Relaxed structures from a DFT study of a free-standing 3.94 nm thick (100) film of Mo (Im-3m); 25 atomic layers

They can include metastable forms, forms that only their symmetry keeps from distorting, and reference structures, such as a clean host or a free molecule. Many lattices were held, and may come from another functional.

A film (25 Mo atoms), relaxed in PBEsol:
25
Lattice="3.1541 0 0 0 3.1541 0 0 0 52.8" pbc="T T F"
Mo 0 0 7.856
Mo 1.577 1.577 9.202
Mo 0 0 10.826
Mo 1.577 1.577 12.344
Mo 0 0 13.929
Mo 1.577 1.577 15.465
Mo 0 0 17.043
Mo 1.577 1.577 18.595
Mo 0 0 20.164
Mo 1.577 1.577 21.715
Mo 0 0 23.282
Mo 1.577 1.577 24.838
Mo 0 0 26.4
Mo 1.577 1.577 27.962
Mo 0 0 29.518
Mo 1.577 1.577 31.085
Mo 0 0 32.636
Mo 1.577 1.577 34.205
Mo 0 0 35.757
Mo 1.577 1.577 37.335
Mo 0 0 38.871
Mo 1.577 1.577 40.456
Mo 0 0 41.974
Mo 1.577 1.577 43.598
Mo 0 0 44.944

A film (25 Mo atoms), relaxed in r2SCAN:
25
Lattice="3.1541 0 0 0 3.1541 0 0 0 52.8" pbc="T T F"
Mo 0 0 7.642
Mo 1.577 1.577 9.011
Mo 0 0 10.656
Mo 1.577 1.577 12.191
Mo 0 0 13.797
Mo 1.577 1.577 15.347
Mo 0 0 16.945
Mo 1.577 1.577 18.508
Mo 0 0 20.098
Mo 1.577 1.577 21.663
Mo 0 0 23.247
Mo 1.577 1.577 24.822
Mo 0 0 26.4
Mo 1.577 1.577 27.978
Mo 0 0 29.553
Mo 1.577 1.577 31.137
Mo 0 0 32.702
Mo 1.577 1.577 34.292
Mo 0 0 35.855
Mo 1.577 1.577 37.453
Mo 0 0 39.003
Mo 1.577 1.577 40.609
Mo 0 0 42.144
Mo 1.577 1.577 43.789
Mo 0 0 45.158
